Computed properties of In2P2HfO8 (P-3)

In2P2HfO8 was derived from In2P2ZrO8 (P-3; itself a constructed crystal) by replacing Zr by Hf.

Structure relaxed by rev-vdW-DF2 in the program VASP. Also run on that structure: the hybrid HSE06 (VASP), rMS-RPBEl (VASP) and the hybrid DD-PBE0 (VASP).

Computing times, on virtual CPUs of a shared AMD EPYC server
Method | k-points | One run
rev-vdW-DF2 (VASP) | 5×5×3 | 2.4 min on 4 CPUs
rMS-RPBEl (VASP) | 5×5×3 | 7.5 min on 1 CPU
HSE06 (VASP) | 3×3×2 | 4.3 min on 12 CPUs
DD-PBE0 (VASP) | 3×3×2 | 4.6 min on 12 CPUs
HSE06+BSE (VASP) | 5×5×3 | 17 min on 16 CPUs
One run is the wall time to compute the 13-atom cell from scratch, at fixed geometry with those k-points, plus any analysis of its bands, orbitals and charges, which differs between methods. One run of DD-PBE0 (VASP) leaves out the run for its permittivity. The time of a method with +BSE in its name includes its semilocal bands and screening, but not the run whose gap it borrows.

A machine-learned potential finds that this structure, once disturbed, distorts and gains at least 56 meV per atom. The DD-PBE0 k-mesh misses a band edge, which was reached by a step of 0.39 eV along the rev-vdW-DF2 bands. The formation energy's elemental references include orthorhombic P. rMS-RPBEl is a regularised meta-GGA “made simple”, meant for molecules on metals. rMS-RPBEl typically makes a semiconductor's gap 0.8 eV too narrow. DD-PBE0 is a dielectric-dependent global hybrid on PBE, whose share of exact exchange is 1/ε∞. By the cell's electronic permittivity in PBEsol, 1/ε∞ is 27.1%.

The crystal is trigonal, P-3 (No. 147), with a = 5.184 Å, c = 9.288 Å. Its sites are O 2d (2/3, 1/3, 0.351), 6g (0.3589, 0.2708, 0.129); P 2d (2/3, 1/3, 0.186); Hf 1a (0, 0, 0); In 2d (1/3, 2/3, 0.360). Hf has 6 O at 2.06 Å; In has 7 O at 2.68 to 3.01 Å; P has 4 O at 1.53 to 1.55 Å.

Band gap (eV): rev-vdW-DF2 gives 3.17, HSE06 gives 4.13, rMS-RPBEl gives 3.54, DD-PBE0 gives 5.01
Formation energy (eV/atom): rev-vdW-DF2 gives −2.387
Volume per atom (Å³): rev-vdW-DF2 gives 16.63
Harmonic-mean electron mass (m_e): rev-vdW-DF2 gives 0.836, rMS-RPBEl gives 0.835
Harmonic-mean hole mass (m_e): rev-vdW-DF2 gives 3.56, rMS-RPBEl gives 3.60

In rev-vdW-DF2 the gap is indirect; the valence edge is mainly In s and O p; the conduction edge is mainly In p. r2SCAN+rVV10 in the program VASP has no result, as its relaxation didn't settle in 14 steps. Excitons were added by the Bethe-Salpeter equation (HSE06+BSE, in VASP), on r2SCAN bands moved rigidly to the gap of HSE06. In tests, such excitons' binding energies lay 10 to 90% above those of published calculations. The ions are held still. In a polar crystal their screening weakens the real binding, at times severalfold if it is well under 1 eV. The equation's k-mesh and limited bands can put its refractive index 5% off, or 10% near the absorption edge. HSE06's gap is often 1 to 3 eV too narrow in a wide-gap crystal, and about 1 eV in a thin film, which puts the excitons too low by as much, and an index up to 15% too high. In HSE06+BSE, the lowest direct exciton's binding energy is 0.74 eV and the mean refractive index at 589 nm is 2.11. The binding energy counts from the smallest direct gap, and that exciton is dark or weak.